Relaxed structures from a DFT study of hexafluorobutadiene adsorbed on bare RuAl(110)

They can include metastable forms and reference structures, such as a clean host or a free molecule. Learned potentials proposed many of the starting structures, and made any amorphous part.

A slab (Al32C4F6Ru32), relaxed in r2SCAN+rVV10 with the first 32 atoms held:
74
Lattice="11.9071 0 0 -5.9535 8.4196 0 0 0 27" pbc="T T F"
Al 1.488 0 5
Al 4.465 0 5
Al 7.442 0 5
Al 10.419 0 5
Ru 0 2.105 5
Ru 2.977 2.105 5
Ru 5.954 2.105 5
Ru 8.93 2.105 5
Al -1.488 4.21 5
Al 1.488 4.21 5
Al 4.465 4.21 5
Al 7.442 4.21 5
Ru -2.977 6.315 5
Ru 0 6.315 5
Ru 2.977 6.315 5
Ru 5.954 6.315 5
Ru 0 0 7.105
Ru 2.977 0 7.105
Ru 5.954 0 7.105
Ru 8.93 0 7.105
Al -1.488 2.105 7.105
Al 1.488 2.105 7.105
Al 4.465 2.105 7.105
Al 7.442 2.105 7.105
Ru -2.977 4.21 7.105
Ru 0 4.21 7.105
Ru 2.977 4.21 7.105
Ru 5.954 4.21 7.105
Al -4.465 6.315 7.105
Al -1.488 6.315 7.105
Al 1.488 6.315 7.105
Al 4.465 6.315 7.105
Al 7.438 -0.001 9.214
Ru 0.002 2.098 9.188
Ru 2.975 2.098 9.188
Ru 5.961 2.107 9.197
Ru 8.923 2.103 9.198
Al -1.49 4.204 9.186
Al 1.489 4.197 9.184
Al 4.466 4.206 9.185
Al 7.442 4.224 9.182
Ru -2.972 6.321 9.19
Ru -0.004 6.309 9.194
Ru 2.981 6.312 9.194
Ru 5.949 6.32 9.188
Al -4.466 8.417 9.209
Al -1.478 8.417 9.206
Al 4.456 8.418 9.205
Al 7.44 2.127 11.248
Al 1.491 6.289 11.215
Ru 2.993 0.007 11.285
Ru 11.888 0.012 11.282
Al 1.49 2.083 11.297
Al 4.486 2.107 11.269
Al 10.399 2.115 11.273
Ru -2.988 4.249 11.269
Ru 0.002 4.183 11.271
Ru 2.98 4.183 11.271
Ru 5.959 4.25 11.269
Al -1.48 6.322 11.279
Al 4.458 6.326 11.277
Al -4.468 6.364 11.293
Ru 5.964 0.012 11.488
Ru 8.921 0.017 11.489
C 2.226 7.856 13.441
C 9.149 0.517 13.477
C 5.767 0.57 13.464
C 0.747 7.878 13.454
F 6.18 1.792 13.921
F 8.776 1.738 13.96
F 0.244 6.737 14.029
F 2.697 6.683 13.984
F 10.309 0.203 14.112
F 4.604 0.307 14.119

A slab (Al32C4F6Ru32), relaxed in r2SCAN+rVV10 with the first 32 atoms held:
74
Lattice="11.9071 0 0 -5.9535 8.4196 0 0 0 27" pbc="T T F"
Al 1.488 0 5
Al 4.465 0 5
Al 7.442 0 5
Al 10.419 0 5
Ru 0 2.105 5
Ru 2.977 2.105 5
Ru 5.954 2.105 5
Ru 8.93 2.105 5
Al -1.488 4.21 5
Al 1.488 4.21 5
Al 4.465 4.21 5
Al 7.442 4.21 5
Ru -2.977 6.315 5
Ru 0 6.315 5
Ru 2.977 6.315 5
Ru 5.954 6.315 5
Ru 0 0 7.105
Ru 2.977 0 7.105
Ru 5.954 0 7.105
Ru 8.93 0 7.105
Al -1.488 2.105 7.105
Al 1.488 2.105 7.105
Al 4.465 2.105 7.105
Al 7.442 2.105 7.105
Ru -2.977 4.21 7.105
Ru 0 4.21 7.105
Ru 2.977 4.21 7.105
Ru 5.954 4.21 7.105
Al -4.465 6.315 7.105
Al -1.488 6.315 7.105
Al 1.488 6.315 7.105
Al 4.465 6.315 7.105
Al 1.486 0.002 9.213
Al 4.426 0 9.162
Al 7.487 0.001 9.218
Al 10.414 0.007 9.225
Ru 0 2.095 9.186
Ru 2.973 2.109 9.188
Ru 5.956 2.091 9.217
Ru 8.921 2.108 9.222
Al -1.478 4.212 9.182
Al 1.487 4.203 9.185
Al 4.465 4.204 9.176
Al 7.438 4.218 9.178
Ru -2.977 6.31 9.185
Ru 0.005 6.325 9.207
Ru 2.978 6.319 9.202
Ru 5.96 6.323 9.172
Al 4.461 6.291 11.209
Ru -0.004 0.009 11.31
Al -1.484 2.122 11.256
Al 1.488 2.068 11.295
Al 4.468 2.083 11.289
Al 7.45 2.185 11.274
Ru 0.007 4.196 11.275
Ru 2.985 4.159 11.277
Ru 5.939 4.24 11.254
Ru -2.972 4.273 11.262
Al -4.474 6.346 11.281
Al -1.48 6.32 11.301
Al 1.513 6.268 11.259
Ru -2.945 8.409 11.276
Ru 0.018 8.388 11.313
Ru 3.02 8.404 11.639
C 7.743 0.657 13.29
C 0.475 8.362 13.336
F 7.471 2.073 13.379
C 3.751 7.58 13.455
C 9.068 0.418 13.728
F 5.094 7.623 13.78
F 0.644 7.114 13.901
F 3.285 6.429 14.009
F 5.548 0.588 14.164
F 9.767 1.408 14.323

A slab (Al32C4F6Ru32), relaxed in r2SCAN+rVV10 with the first 32 atoms held:
74
Lattice="11.9071 0 0 -5.9535 8.4196 0 0 0 27" pbc="T T F"
Al 1.488 0 5
Al 4.465 0 5
Al 7.442 0 5
Al 10.419 0 5
Ru 0 2.105 5
Ru 2.977 2.105 5
Ru 5.954 2.105 5
Ru 8.93 2.105 5
Al -1.488 4.21 5
Al 1.488 4.21 5
Al 4.465 4.21 5
Al 7.442 4.21 5
Ru -2.977 6.315 5
Ru 0 6.315 5
Ru 2.977 6.315 5
Ru 5.954 6.315 5
Ru 0 0 7.105
Ru 2.977 0 7.105
Ru 5.954 0 7.105
Ru 8.93 0 7.105
Al -1.488 2.105 7.105
Al 1.488 2.105 7.105
Al 4.465 2.105 7.105
Al 7.442 2.105 7.105
Ru -2.977 4.21 7.105
Ru 0 4.21 7.105
Ru 2.977 4.21 7.105
Ru 5.954 4.21 7.105
Al -4.465 6.315 7.105
Al -1.488 6.315 7.105
Al 1.488 6.315 7.105
Al 4.465 6.315 7.105
Al 7.429 0.003 9.186
Ru 0 2.1 9.206
Ru 2.983 2.102 9.182
Ru 5.943 2.104 9.173
Ru 8.926 2.097 9.2
Al -1.491 4.203 9.202
Al 1.499 4.199 9.172
Al 4.461 4.208 9.213
Al 7.439 4.196 9.173
Ru -2.989 6.303 9.218
Ru 0.018 6.307 9.211
Ru 2.962 6.324 9.242
Ru 5.967 6.307 9.243
Al -4.436 8.418 9.184
Al -1.483 8.403 9.155
Al 4.444 8.416 9.179
Al 7.396 2.084 11.232
Ru 0.059 4.134 11.247
Ru 0.02 0.04 11.322
Ru 3.102 0.039 11.263
Ru 5.871 0.044 11.263
Al 1.543 2.046 11.268
Al -1.497 2.154 11.263
Al 4.471 2.242 11.251
Ru 2.905 4.194 11.285
Ru 6.027 4.209 11.28
Ru 8.877 4.163 11.263
Al -1.472 6.247 11.254
Al 4.452 6.349 11.285
Al 1.459 6.451 11.345
Al -4.423 6.484 11.37
Ru 8.909 0.087 11.521
F 1.67 5.485 12.802
F 7.325 5.486 12.81
C 5.984 8.166 13.257
C 3.595 8.297 13.369
C 8.232 0.327 13.511
F 8.014 1.577 14.029
F 1.286 7.971 14.018
F -4.827 8.084 14.031
C 4.792 8.21 14.016
F 4.862 8.255 15.354

A slab (Al32C4F6Ru32), relaxed in r2SCAN+rVV10 with the first 32 atoms held:
74
Lattice="11.9071 0 0 -5.9535 8.4196 0 0 0 27" pbc="T T F"
Al 1.488 0 5
Al 4.465 0 5
Al 7.442 0 5
Al 10.419 0 5
Ru 0 2.105 5
Ru 2.977 2.105 5
Ru 5.954 2.105 5
Ru 8.93 2.105 5
Al -1.488 4.21 5
Al 1.488 4.21 5
Al 4.465 4.21 5
Al 7.442 4.21 5
Ru -2.977 6.315 5
Ru 0 6.315 5
Ru 2.977 6.315 5
Ru 5.954 6.315 5
Ru 0 0 7.105
Ru 2.977 0 7.105
Ru 5.954 0 7.105
Ru 8.93 0 7.105
Al -1.488 2.105 7.105
Al 1.488 2.105 7.105
Al 4.465 2.105 7.105
Al 7.442 2.105 7.105
Ru -2.977 4.21 7.105
Ru 0 4.21 7.105
Ru 2.977 4.21 7.105
Ru 5.954 4.21 7.105
Al -4.465 6.315 7.105
Al -1.488 6.315 7.105
Al 1.488 6.315 7.105
Al 4.465 6.315 7.105
Al 1.492 4.207 9.148
Al 7.421 4.213 9.107
Al 1.485 0.003 9.214
Al 4.476 0.026 9.157
Ru 2.976 2.109 9.182
Ru 5.96 2.114 9.189
Al -1.486 4.21 9.202
Al 4.462 4.21 9.188
Ru 2.974 6.308 9.183
Ru 5.958 6.31 9.187
Al 1.486 8.417 9.213
Al 4.473 8.393 9.158
Ru -0.024 2.11 9.254
Ru 8.956 2.095 9.25
Ru -2.949 6.326 9.254
Ru -0.021 6.308 9.252
Ru 6.041 4.199 11.239
Ru 3.089 0.055 11.262
Ru 5.853 0.072 11.274
Al 1.522 1.985 11.257
Al 7.432 1.987 11.282
Al 4.461 2.231 11.266
Ru 2.907 4.217 11.253
Ru 8.781 4.212 11.321
Al 4.478 6.185 11.263
Al -4.492 6.423 11.274
Al 1.508 6.439 11.265
Ru 3.089 8.352 11.257
Ru 5.851 8.358 11.283
Al -1.483 2.303 11.396
Al -1.474 6.119 11.397
Ru 0.155 4.208 11.518
F 10.432 1.23 12.789
F -1.551 7.184 12.793
C -0.596 4.198 13.334
C 8.908 4.215 13.27
C 0.791 4.175 13.534
C -1.786 4.205 13.998
F 1.385 3.068 14.065
F 7.833 4.224 14.079
F 1.422 5.243 14.094
F -1.825 4.201 15.338

A slab (Al32C4F6Ru32), relaxed in r2SCAN+rVV10 with the first 32 atoms held:
74
Lattice="11.9071 0 0 -5.9535 8.4196 0 0 0 27" pbc="T T F"
Al 1.488 0 5
Al 4.465 0 5
Al 7.442 0 5
Al 10.419 0 5
Ru 0 2.105 5
Ru 2.977 2.105 5
Ru 5.954 2.105 5
Ru 8.93 2.105 5
Al -1.488 4.21 5
Al 1.488 4.21 5
Al 4.465 4.21 5
Al 7.442 4.21 5
Ru -2.977 6.315 5
Ru 0 6.315 5
Ru 2.977 6.315 5
Ru 5.954 6.315 5
Ru 0 0 7.105
Ru 2.977 0 7.105
Ru 5.954 0 7.105
Ru 8.93 0 7.105
Al -1.488 2.105 7.105
Al 1.488 2.105 7.105
Al 4.465 2.105 7.105
Al 7.442 2.105 7.105
Ru -2.977 4.21 7.105
Ru 0 4.21 7.105
Ru 2.977 4.21 7.105
Ru 5.954 4.21 7.105
Al -4.465 6.315 7.105
Al -1.488 6.315 7.105
Al 1.488 6.315 7.105
Al 4.465 6.315 7.105
Al 7.5 4.213 9.135
Al 1.433 0.002 9.189
Ru -0.008 2.123 9.207
Ru 2.975 2.081 9.232
Ru 5.948 2.117 9.202
Ru 8.911 2.091 9.166
Al -1.514 4.222 9.169
Al 1.496 4.21 9.18
Al 4.444 4.198 9.182
Ru 0.001 6.299 9.177
Ru -2.985 6.355 9.2
Al -1.453 8.407 9.186
Al 1.488 8.415 9.177
Al 4.485 8.418 9.221
Ru 2.991 6.306 9.251
Ru 5.958 6.29 9.285
Ru 2.953 0.001 11.209
Al 10.396 2.131 11.187
Ru -0.048 4.306 11.249
Ru 0.082 0.036 11.344
Ru 8.887 0.086 11.303
Al 4.501 1.992 11.288
Al 7.457 2.114 11.28
Al 1.419 2.194 11.292
Ru 5.959 4.14 11.284
Ru -2.961 4.19 11.287
Al 1.491 6.281 11.252
Al 4.459 6.3 11.322
Al -1.497 6.368 11.263
Ru 0.055 8.401 11.283
Ru 3.01 4.121 11.436
Al 7.47 6.2 11.352
C 4.71 4.616 12.608
F 4.138 7.348 12.734
F 0.504 1.709 12.768
F -4.953 7.032 12.818
C 3.242 2.834 13.147
C 3.727 4.136 13.478
F 2.778 0.575 13.684
C 3.208 1.799 13.982
F 3.285 4.81 14.544
F 3.622 1.814 15.225

A slab (Al32C4F6Ru32), relaxed in rev-vdW-DF2 with the first 32 atoms held:
74
Lattice="11.9714 0 0 -5.9857 8.465 0 0 0 27.1458" pbc="T T F"
Al 1.496 0 5.027
Al 4.489 0 5.027
Al 7.482 0 5.027
Al 10.475 0 5.027
Ru 0 2.116 5.027
Ru 2.993 2.116 5.027
Ru 5.986 2.116 5.027
Ru 8.978 2.116 5.027
Al -1.496 4.233 5.027
Al 1.496 4.233 5.027
Al 4.489 4.233 5.027
Al 7.482 4.233 5.027
Ru -2.993 6.349 5.027
Ru 0 6.349 5.027
Ru 2.993 6.349 5.027
Ru 5.986 6.349 5.027
Ru 0 0 7.143
Ru 2.993 0 7.143
Ru 5.986 0 7.143
Ru 8.978 0 7.143
Al -1.496 2.116 7.143
Al 1.496 2.116 7.143
Al 4.489 2.116 7.143
Al 7.482 2.116 7.143
Ru -2.993 4.233 7.143
Ru 0 4.233 7.143
Ru 2.993 4.233 7.143
Ru 5.986 4.233 7.143
Al -4.489 6.349 7.143
Al -1.496 6.349 7.143
Al 1.496 6.349 7.143
Al 4.489 6.349 7.143
Al 4.489 0 9.228
Al 7.48 0.006 9.223
Al 10.475 0 9.225
Ru 0 2.123 9.247
Ru 2.993 2.125 9.248
Ru 5.981 2.121 9.239
Ru 8.975 2.121 9.236
Al -1.489 4.237 9.247
Al 4.482 4.229 9.246
Al 7.482 4.233 9.248
Ru -2.988 6.344 9.239
Ru 0.001 6.34 9.248
Ru 2.993 6.342 9.247
Ru 5.989 6.344 9.236
Al -4.487 8.459 9.223
Al 1.496 4.232 9.271
Ru 5.986 0.024 11.31
Ru 8.971 0.039 11.307
Al 1.504 2.088 11.318
Ru -2.975 4.219 11.319
Ru 5.968 4.246 11.319
Al 1.489 6.377 11.318
Ru -2.993 8.441 11.31
Ru 5.993 8.427 11.307
Al -1.474 2.108 11.352
Al 4.482 2.117 11.373
Al 7.471 2.151 11.385
Al -1.489 6.348 11.374
Al 7.494 6.314 11.385
Al 4.467 6.357 11.351
Ru -0.005 4.239 11.561
Ru 2.999 4.226 11.56
C -0.392 3.7 13.548
C 2.182 3.962 13.544
C 0.814 4.503 13.545
C 3.388 4.765 13.547
F -0.332 2.384 13.97
F 3.328 6.081 13.969
F 2.318 2.713 14.136
F 0.678 5.752 14.137
F 4.459 4.213 14.191
F -1.462 4.252 14.194

A slab (Al32C4F6Ru32), relaxed in vdW-DF2 with the first 32 atoms held:
74
Lattice="12.2309 0 0 -6.1155 8.6486 0 0 0 27.7344" pbc="T T F"
Al 1.528 0 5.136
Al 4.586 0 5.136
Al 7.644 0 5.136
Al 10.702 0 5.136
Ru 0 2.162 5.136
Ru 3.058 2.162 5.136
Ru 6.116 2.162 5.136
Ru 9.173 2.162 5.136
Al -1.529 4.324 5.136
Al 1.529 4.324 5.136
Al 4.586 4.324 5.136
Al 7.644 4.324 5.136
Ru -3.058 6.487 5.136
Ru 0 6.487 5.136
Ru 3.058 6.487 5.136
Ru 6.116 6.487 5.136
Ru 0 0 7.298
Ru 3.058 0 7.298
Ru 6.116 0 7.298
Ru 9.173 0 7.298
Al -1.528 2.162 7.298
Al 1.529 2.162 7.298
Al 4.586 2.162 7.298
Al 7.644 2.162 7.298
Ru -3.058 4.324 7.298
Ru 0 4.324 7.298
Ru 3.058 4.324 7.298
Ru 6.116 4.324 7.298
Al -4.586 6.487 7.298
Al -1.528 6.487 7.298
Al 1.529 6.487 7.298
Al 4.586 6.487 7.298
Al 4.587 0 9.429
Al 7.642 0.006 9.422
Al 10.702 0 9.425
Ru -0.001 2.179 9.445
Ru 3.058 2.181 9.447
Ru 6.11 2.167 9.437
Ru 9.168 2.167 9.43
Al -1.522 4.329 9.448
Al 4.58 4.32 9.447
Al 7.644 4.324 9.447
Ru -3.051 6.481 9.437
Ru 0 6.467 9.447
Ru 3.059 6.47 9.445
Ru 6.12 6.482 9.43
Al -4.584 8.643 9.421
Al 1.529 4.324 9.481
Al 1.539 2.126 11.536
Al 1.52 6.523 11.536
Ru 6.115 0.027 11.559
Ru 9.165 0.04 11.554
Al -1.511 2.149 11.582
Al 4.577 2.165 11.618
Al 7.631 2.201 11.629
Ru -3.036 4.308 11.566
Ru 6.094 4.34 11.565
Al 7.658 6.448 11.629
Al -1.519 6.483 11.619
Al 4.569 6.501 11.581
Ru -3.057 8.622 11.559
Ru 6.124 8.609 11.554
Ru -0.005 4.33 11.872
Ru 3.064 4.319 11.871
C -0.363 3.782 13.905
C 2.219 4.066 13.916
C 0.842 4.582 13.917
C 3.424 4.867 13.903
F -0.297 2.439 14.318
F 3.359 6.209 14.317
F 2.374 2.791 14.504
F 0.687 5.858 14.505
F -1.453 4.329 14.566
F 4.515 4.32 14.563

A slab (Al32C4F6Ru32), relaxed in rev-vdW-DF2 with the first 32 atoms held:
74
Lattice="11.9714 0 0 -5.9857 8.465 0 0 0 27.1458" pbc="T T F"
Al 1.496 0 5.027
Al 4.489 0 5.027
Al 7.482 0 5.027
Al 10.475 0 5.027
Ru 0 2.116 5.027
Ru 2.993 2.116 5.027
Ru 5.986 2.116 5.027
Ru 8.978 2.116 5.027
Al -1.496 4.233 5.027
Al 1.496 4.233 5.027
Al 4.489 4.233 5.027
Al 7.482 4.233 5.027
Ru -2.993 6.349 5.027
Ru 0 6.349 5.027
Ru 2.993 6.349 5.027
Ru 5.986 6.349 5.027
Ru 0 0 7.143
Ru 2.993 0 7.143
Ru 5.986 0 7.143
Ru 8.978 0 7.143
Al -1.496 2.116 7.143
Al 1.496 2.116 7.143
Al 4.489 2.116 7.143
Al 7.482 2.116 7.143
Ru -2.993 4.233 7.143
Ru 0 4.233 7.143
Ru 2.993 4.233 7.143
Ru 5.986 4.233 7.143
Al -4.489 6.349 7.143
Al -1.496 6.349 7.143
Al 1.496 6.349 7.143
Al 4.489 6.349 7.143
Al 1.482 0.018 9.177
Al 7.479 0.005 9.224
Al 10.463 0.014 9.223
Ru 8.97 2.112 9.244
Al -1.52 4.249 9.206
Al 1.508 4.238 9.213
Al 4.468 4.232 9.235
Al 7.528 4.238 9.185
Ru -0.002 6.339 9.232
Al -1.464 8.458 9.223
Ru -0.022 2.131 9.269
Ru 2.995 2.108 9.267
Ru 5.981 2.132 9.256
Ru 3.017 6.34 9.321
Ru -3 6.381 9.255
Ru 5.993 6.338 9.358
Ru -5.917 8.43 11.224
Ru -3.029 8.416 11.242
Ru 8.972 0.102 11.31
Al 1.44 2.14 11.341
Ru 5.955 4.16 11.338
Ru 8.993 4.196 11.317
Ru -0.028 4.331 11.263
Al 1.494 6.331 11.334
Ru 0.027 8.436 11.332
Al 4.496 1.99 11.362
Al -1.464 2.121 11.392
Al 7.477 2.118 11.383
Al -1.508 6.36 11.373
Ru 2.983 4.118 11.485
Al 7.52 6.216 11.502
Al 4.44 6.377 11.525
F 0.055 2.071 12.711
C 4.685 4.588 12.673
F 6.694 7.01 12.882
F 3.693 7.191 12.946
C 3.145 2.85 13.232
C 3.685 4.139 13.55
F 2.559 0.616 13.828
C 3.074 1.826 14.091
F 3.261 4.837 14.621
F 3.52 1.846 15.336

A slab (Al32C4F6Ru32), relaxed in vdW-DF2 with the first 32 atoms held:
74
Lattice="12.2309 0 0 -6.1155 8.6486 0 0 0 27.7344" pbc="T T F"
Al 1.528 0 5.136
Al 4.586 0 5.136
Al 7.644 0 5.136
Al 10.702 0 5.136
Ru 0 2.162 5.136
Ru 3.058 2.162 5.136
Ru 6.116 2.162 5.136
Ru 9.173 2.162 5.136
Al -1.529 4.324 5.136
Al 1.529 4.324 5.136
Al 4.586 4.324 5.136
Al 7.644 4.324 5.136
Ru -3.058 6.487 5.136
Ru 0 6.487 5.136
Ru 3.058 6.487 5.136
Ru 6.116 6.487 5.136
Ru 0 0 7.298
Ru 3.058 0 7.298
Ru 6.116 0 7.298
Ru 9.173 0 7.298
Al -1.528 2.162 7.298
Al 1.529 2.162 7.298
Al 4.586 2.162 7.298
Al 7.644 2.162 7.298
Ru -3.058 4.324 7.298
Ru 0 4.324 7.298
Ru 3.058 4.324 7.298
Ru 6.116 4.324 7.298
Al -4.586 6.487 7.298
Al -1.528 6.487 7.298
Al 1.529 6.487 7.298
Al 4.586 6.487 7.298
Al -4.526 8.614 9.347
Ru 9.207 2.158 9.403
Al -1.522 4.322 9.436
Al 1.428 4.299 9.367
Al 4.673 4.287 9.402
Al 7.66 4.317 9.403
Ru -3.053 6.473 9.433
Ru -0.004 6.505 9.419
Al -1.535 8.643 9.437
Al 1.556 8.627 9.436
Al 4.518 8.569 9.397
Ru -0.008 2.097 9.51
Ru 6.134 2.141 9.47
Ru 3.053 6.404 9.483
Ru 6.122 6.484 9.549
Ru 3.041 2.211 9.563
Ru 0.009 0.226 11.367
Al 7.738 2.126 11.528
Ru 3.181 4.615 11.472
Ru -3.13 8.571 11.51
Ru 9.234 0.02 11.588
Al 4.608 2.023 11.611
Ru 0.01 4.41 11.565
Ru 9.123 4.374 11.561
Al -1.582 6.5 11.624
Al 1.489 6.552 11.626
Ru 0.022 8.585 11.567
Al -1.585 2.31 11.678
Ru 6.129 4.229 11.651
Al 7.549 6.481 11.749
Al 1.611 2.434 11.8
C 4.525 5.144 12.889
Al 4.695 7.122 13.115
F 2.241 1.773 13.296
F 6.537 7.146 13.327
C 5.261 2.806 13.488
C 5.136 4.219 13.738
F 5.898 0.627 14.226
C 5.563 1.925 14.464
F 3.968 7.793 14.488
F 5.738 4.695 14.906
F 5.502 2.112 15.78
